Relaxed structures from a DFT study of AlMe3 adsorbed on bare tetragonal SrTiO3(001), TiO2-ended

They can include metastable forms and reference structures, such as a clean host or a free molecule. Learned potentials proposed many of the starting structures, and made any amorphous part.

A slab (AlC3H9O64Sr16Ti24), relaxed in r2SCAN+rVV10 with the first 40 atoms held:
117
Lattice="11.0046 0 0 0 11.0046 0 0 0 29" pbc="T T F"
O 1.368 1.44 5.019
O 4.113 1.425 5.011
O 6.871 1.44 5.019
O 9.615 1.425 5.011
O 1.376 4.192 5.007
O 4.133 4.176 5
O 6.878 4.192 5.007
O 9.636 4.176 5
O 1.368 6.943 5.019
O 4.113 6.928 5.011
O 6.871 6.943 5.019
O 9.615 6.928 5.011
O 1.376 9.694 5.007
O 4.133 9.679 5
O 6.878 9.694 5.007
O 9.636 9.679 5
Ti 2.747 2.672 5.094
Ti 8.249 2.672 5.094
Ti 5.495 5.42 5.092
Ti 10.997 5.42 5.092
Ti 2.747 8.175 5.094
Ti 8.249 8.175 5.094
Ti 5.495 10.922 5.092
Ti 10.997 10.922 5.092
Sr -0.001 2.709 6.84
Sr 5.502 2.709 6.84
Sr 2.739 5.46 6.839
Sr 8.241 5.46 6.839
Sr -0.001 8.211 6.84
Sr 5.502 8.211 6.84
Sr 2.739 10.963 6.839
Sr 8.241 10.963 6.839
O 5.492 0.015 6.94
O 10.994 0.015 6.94
O 2.755 2.787 6.94
O 8.258 2.787 6.94
O 5.492 5.518 6.94
O 10.994 5.518 6.94
O 2.755 8.29 6.94
O 8.258 8.29 6.94
O 1.49 1.285 8.896
O 6.996 1.29 8.88
O 4.248 1.516 8.907
O 9.748 1.526 8.901
Ti 2.741 2.679 8.944
Ti 8.256 2.677 8.889
O 1.261 4.042 8.902
O 6.766 4.042 8.882
O 4.017 4.273 8.907
O 9.505 4.273 8.918
Ti 5.483 5.419 8.888
Ti 10.984 5.425 8.941
O 1.488 6.801 8.881
O 6.989 6.802 8.874
O 4.236 7.022 8.907
O 9.736 7.03 8.906
Ti 2.74 8.175 8.888
Ti 8.248 8.18 8.88
O 1.255 9.549 8.883
O 6.763 9.551 8.89
O 4.014 9.775 8.902
O 9.507 9.779 8.904
Ti 5.477 10.937 8.879
Ti 10.986 10.932 8.887
O 11.003 0.003 10.848
O 8.238 2.746 10.848
O 5.563 5.507 10.838
O 2.731 8.307 10.837
O 5.524 0.003 10.854
Sr 5.468 2.735 10.934
O 2.76 2.772 10.863
O 0.026 5.529 10.862
Sr 2.707 5.459 10.927
Sr 8.225 5.467 10.921
Sr 5.47 8.218 10.893
Sr 10.987 8.215 10.931
O 8.232 8.27 10.853
Sr 2.72 10.975 10.917
Sr 8.234 10.989 10.905
Sr 0.014 2.752 10.971
O 1.389 1.42 12.746
Ti 8.159 2.721 12.688
O 9.697 4.117 12.735
Ti 5.427 5.499 12.682
O 4.163 6.889 12.673
Ti 2.674 8.248 12.684
Ti 8.17 8.235 12.684
Ti 5.487 10.923 12.683
Ti 10.911 10.969 12.685
O 4.151 1.369 12.777
O 6.89 1.399 12.79
O 9.656 1.365 12.785
Ti 2.769 2.59 12.821
O 6.957 4.149 12.789
O 4.205 4.15 12.769
O 1.528 4.265 12.813
Ti 10.85 5.515 12.815
O 1.418 6.932 12.786
O 6.908 6.92 12.806
O 9.63 6.888 12.773
O 4.19 9.64 12.789
O 9.674 9.618 12.774
O 1.432 9.675 12.789
O 6.929 9.669 12.793
Al 2.024 4.771 14.465
H 10.122 5.248 14.946
H 2.513 1.858 14.95
C 2.666 2.92 15.185
C 0.178 5.403 15.19
H 4.304 5.775 15.307
H 3.077 7.034 15.305
H 3.696 3.034 15.529
C 3.237 5.963 15.465
H 0.287 6.434 15.533
H 2.022 3.04 16.067
H 0.29 4.762 16.075
H 3.059 5.789 16.535

A slab (AlC3H9O64Sr16Ti24), relaxed in r2SCAN+rVV10 with the first 40 atoms held:
117
Lattice="11.0046 0 0 0 11.0046 0 0 0 29" pbc="T T F"
O 1.368 1.44 5.019
O 4.113 1.425 5.011
O 6.871 1.44 5.019
O 9.615 1.425 5.011
O 1.376 4.192 5.007
O 4.133 4.176 5
O 6.878 4.192 5.007
O 9.636 4.176 5
O 1.368 6.943 5.019
O 4.113 6.928 5.011
O 6.871 6.943 5.019
O 9.615 6.928 5.011
O 1.376 9.694 5.007
O 4.133 9.679 5
O 6.878 9.694 5.007
O 9.636 9.679 5
Ti 2.747 2.672 5.094
Ti 8.249 2.672 5.094
Ti 5.495 5.42 5.092
Ti 10.997 5.42 5.092
Ti 2.747 8.175 5.094
Ti 8.249 8.175 5.094
Ti 5.495 10.922 5.092
Ti 10.997 10.922 5.092
Sr -0.001 2.709 6.84
Sr 5.502 2.709 6.84
Sr 2.739 5.46 6.839
Sr 8.241 5.46 6.839
Sr -0.001 8.211 6.84
Sr 5.502 8.211 6.84
Sr 2.739 10.963 6.839
Sr 8.241 10.963 6.839
O 5.492 0.015 6.94
O 10.994 0.015 6.94
O 2.755 2.787 6.94
O 8.258 2.787 6.94
O 5.492 5.518 6.94
O 10.994 5.518 6.94
O 2.755 8.29 6.94
O 8.258 8.29 6.94
O 1.487 1.3 8.875
O 6.99 1.299 8.88
O 4.234 1.528 8.904
O 9.738 1.519 8.906
Ti 2.746 2.677 8.879
Ti 8.243 2.673 8.888
O 1.26 4.048 8.891
O 6.757 4.047 8.883
O 4.004 4.277 8.902
O 9.517 4.273 8.901
Ti 5.483 5.43 8.887
Ti 10.979 5.434 8.878
O 1.493 6.792 8.879
O 6.992 6.788 8.899
O 4.245 7.028 8.9
O 9.751 7.017 8.906
Ti 2.753 8.18 8.888
Ti 8.244 8.182 8.944
O 1.264 9.543 8.882
O 6.764 9.544 8.903
O 4.003 9.776 8.919
O 9.519 9.776 8.906
Ti 5.481 10.927 8.942
Ti 10.985 10.921 8.888
O 0.059 0.003 10.839
O 8.235 2.803 10.837
O 5.495 5.504 10.847
O 2.735 8.246 10.848
O 5.529 0.029 10.862
Sr 5.486 2.713 10.932
Sr 10.973 2.714 10.894
O 2.733 2.767 10.852
O 0.021 5.506 10.854
Sr 2.731 5.486 10.903
Sr 8.222 5.472 10.916
Sr 10.971 8.237 10.934
O 8.266 8.275 10.863
Sr 2.722 10.969 10.923
Sr 8.209 10.961 10.926
Sr 5.517 8.254 10.97
O 9.667 1.386 12.675
Ti 2.67 2.732 12.683
Ti 8.177 2.747 12.684
Ti 10.991 5.419 12.682
Ti 5.408 5.468 12.684
O 6.892 6.919 12.739
Ti 2.656 8.223 12.688
O 4.195 9.619 12.733
Ti 10.928 11.001 12.683
Ti 5.348 0.011 12.815
O 1.408 1.417 12.803
O 4.13 1.386 12.774
O 6.922 1.428 12.787
O 4.172 4.115 12.776
O 9.692 4.136 12.789
O 1.426 4.165 12.792
O 6.934 4.171 12.787
O 1.387 6.901 12.79
O 4.153 6.867 12.787
O 9.653 6.87 12.778
Ti 8.272 8.09 12.822
O 1.454 9.65 12.789
O 9.706 9.652 12.771
O 7.029 9.766 12.81
Al 7.526 10.273 14.461
H 7.994 7.355 14.948
H 4.621 10.743 14.946
C 8.159 8.417 15.18
C 5.681 10.905 15.186
H 9.807 0.259 15.313
H 8.584 1.521 15.316
C 8.741 0.449 15.471
H 5.785 0.933 15.525
H 9.19 8.521 15.526
H 7.516 8.548 16.062
H 5.8 10.267 16.072
H 8.561 0.269 16.539

A slab (AlC3H9O64Sr16Ti24), relaxed in r2SCAN+rVV10 with the first 40 atoms held:
117
Lattice="11.0046 0 0 0 11.0046 0 0 0 29" pbc="T T F"
O 1.368 1.44 5.019
O 4.113 1.425 5.011
O 6.871 1.44 5.019
O 9.615 1.425 5.011
O 1.376 4.192 5.007
O 4.133 4.176 5
O 6.878 4.192 5.007
O 9.636 4.176 5
O 1.368 6.943 5.019
O 4.113 6.928 5.011
O 6.871 6.943 5.019
O 9.615 6.928 5.011
O 1.376 9.694 5.007
O 4.133 9.679 5
O 6.878 9.694 5.007
O 9.636 9.679 5
Ti 2.747 2.672 5.094
Ti 8.249 2.672 5.094
Ti 5.495 5.42 5.092
Ti 10.997 5.42 5.092
Ti 2.747 8.175 5.094
Ti 8.249 8.175 5.094
Ti 5.495 10.922 5.092
Ti 10.997 10.922 5.092
Sr -0.001 2.709 6.84
Sr 5.502 2.709 6.84
Sr 2.739 5.46 6.839
Sr 8.241 5.46 6.839
Sr -0.001 8.211 6.84
Sr 5.502 8.211 6.84
Sr 2.739 10.963 6.839
Sr 8.241 10.963 6.839
O 5.492 0.015 6.94
O 10.994 0.015 6.94
O 2.755 2.787 6.94
O 8.258 2.787 6.94
O 5.492 5.518 6.94
O 10.994 5.518 6.94
O 2.755 8.29 6.94
O 8.258 8.29 6.94
O 1.495 1.29 8.883
O 6.992 1.283 8.895
O 4.246 1.527 8.899
O 9.752 1.514 8.902
Ti 2.754 2.677 8.89
Ti 8.245 2.677 8.946
O 1.265 4.042 8.88
O 6.764 4.042 8.902
O 4.005 4.275 8.919
O 9.521 4.273 8.909
Ti 5.483 5.425 8.937
Ti 10.988 5.418 8.888
O 1.486 6.803 8.87
O 6.988 6.8 8.872
O 4.233 7.031 8.909
O 9.735 7.021 8.909
Ti 2.745 8.181 8.879
Ti 8.241 8.174 8.888
O 6.756 9.549 8.883
O 1.259 9.552 8.886
O 4.004 9.779 8.905
O 9.515 9.773 8.91
Ti 5.484 10.933 8.887
Ti 10.978 10.936 8.879
O 5.497 0.004 10.848
O 2.743 2.749 10.849
O 0.07 5.51 10.835
O 8.213 8.291 10.842
O 0.022 0.004 10.855
Sr 10.972 2.733 10.934
O 8.266 2.764 10.86
Sr 2.723 5.469 10.922
O 5.538 5.535 10.863
Sr 8.214 5.457 10.922
Sr 5.482 8.22 10.929
Sr 10.97 8.218 10.892
O 2.721 8.275 10.85
Sr 2.73 10.992 10.908
Sr 8.219 10.973 10.921
Sr 5.517 2.752 10.973
O 6.893 1.418 12.743
Ti 2.657 2.725 12.691
O 4.202 4.122 12.743
Ti 10.928 5.5 12.68
O 9.663 6.886 12.662
Ti 2.664 8.236 12.681
Ti 8.173 8.246 12.689
Ti 10.986 10.923 12.683
Ti 5.406 10.971 12.686
O 1.389 1.402 12.786
O 4.156 1.367 12.79
O 9.654 1.366 12.781
Ti 8.27 2.59 12.824
O 9.716 4.145 12.755
O 1.459 4.151 12.787
O 7.043 4.266 12.8
Ti 5.354 5.518 12.802
O 1.404 6.923 12.808
O 4.126 6.891 12.755
O 6.917 6.925 12.832
O 4.169 9.619 12.772
O 9.688 9.635 12.781
O 1.423 9.671 12.797
O 6.932 9.672 12.786
Al 7.524 4.769 14.465
H 4.814 5.875 14.93
H 7.968 1.857 14.968
C 8.171 2.916 15.178
C 5.646 5.21 15.211
H 9.838 5.777 15.237
H 8.601 7.023 15.303
C 8.774 5.949 15.435
H 9.214 2.999 15.493
H 5.173 4.271 15.512
H 7.556 3.085 16.074
H 6.022 5.708 16.112
H 8.641 5.752 16.507

A slab (AlC3H9O64Sr16Ti24), relaxed in r2SCAN+rVV10 with the first 40 atoms held:
117
Lattice="11.0046 0 0 0 11.0046 0 0 0 29" pbc="T T F"
O 1.368 1.44 5.019
O 4.113 1.425 5.011
O 6.871 1.44 5.019
O 9.615 1.425 5.011
O 1.376 4.192 5.007
O 4.133 4.176 5
O 6.878 4.192 5.007
O 9.636 4.176 5
O 1.368 6.943 5.019
O 4.113 6.928 5.011
O 6.871 6.943 5.019
O 9.615 6.928 5.011
O 1.376 9.694 5.007
O 4.133 9.679 5
O 6.878 9.694 5.007
O 9.636 9.679 5
Ti 2.747 2.672 5.094
Ti 8.249 2.672 5.094
Ti 5.495 5.42 5.092
Ti 10.997 5.42 5.092
Ti 2.747 8.175 5.094
Ti 8.249 8.175 5.094
Ti 5.495 10.922 5.092
Ti 10.997 10.922 5.092
Sr -0.001 2.709 6.84
Sr 5.502 2.709 6.84
Sr 2.739 5.46 6.839
Sr 8.241 5.46 6.839
Sr -0.001 8.211 6.84
Sr 5.502 8.211 6.84
Sr 2.739 10.963 6.839
Sr 8.241 10.963 6.839
O 5.492 0.015 6.94
O 10.994 0.015 6.94
O 2.755 2.787 6.94
O 8.258 2.787 6.94
O 5.492 5.518 6.94
O 10.994 5.518 6.94
O 2.755 8.29 6.94
O 8.258 8.29 6.94
O 1.49 1.276 8.825
O 6.996 1.293 8.914
O 4.261 1.496 8.881
O 9.732 1.533 8.916
Ti 8.258 2.675 8.886
O 1.24 4.048 8.922
O 6.755 4.049 8.916
O 4.015 4.281 8.918
O 9.493 4.288 8.892
Ti 5.483 5.44 8.877
Ti 10.979 5.418 8.887
O 1.491 6.784 8.913
O 6.981 6.805 8.879
O 4.232 7.022 8.919
O 9.737 7.028 8.914
Ti 2.723 8.182 8.885
Ti 8.268 8.208 8.878
O 1.282 9.521 8.883
O 6.764 9.556 8.925
O 4.025 9.762 8.91
O 9.498 9.758 8.931
Ti 5.478 10.95 8.881
Ti 2.744 2.687 8.969
Ti 11.003 10.962 8.972
O 0.082 0.023 10.804
Sr 2.695 0.017 10.764
O 2.752 2.682 10.803
O 5.441 0.021 10.893
Sr 5.414 2.72 10.944
O 8.248 2.785 10.862
Sr 2.724 5.408 10.934
O 5.522 5.544 10.862
Sr 8.229 5.484 10.862
O 10.972 5.532 10.864
Sr 5.481 8.246 10.893
O 8.218 8.233 10.871
O 2.736 8.327 10.888
Sr 10.998 8.315 10.947
Sr 8.316 10.987 10.937
Sr 0.095 2.634 11.037
Ti 5.58 0.01 12.714
Ti 8.252 2.775 12.671
O 4.158 4.125 12.733
Ti 5.513 5.465 12.679
Ti 10.926 5.513 12.677
Ti 2.742 8.154 12.712
Ti 8.2 8.194 12.69
O 9.648 9.605 12.745
O 6.849 1.408 12.771
O 9.626 1.392 12.756
O 1.362 4.128 12.758
O 9.633 4.129 12.789
O 6.888 4.157 12.776
O 1.35 6.92 12.777
O 4.122 6.905 12.776
O 6.867 6.898 12.811
O 9.61 6.872 12.795
O 6.864 9.638 12.787
O 4.046 1.238 13.045
O 4.027 9.732 12.978
O 1.511 9.757 13.033
O 1.534 1.274 13.069
Ti 2.707 2.896 13.158
Ti 10.834 10.966 13.152
Al 2.785 10.988 13.749
C 10.588 0.002 15.215
C 2.771 3.19 15.214
H 2.854 4.268 15.384
H 9.512 10.973 15.41
H 11.001 0.928 15.624
H 3.63 2.683 15.658
H 1.852 2.822 15.678
H 0.068 10.152 15.691
C 2.988 10.779 15.683
H 2.768 9.75 15.993
H 4.021 10.978 15.993
H 2.351 0.423 16.286
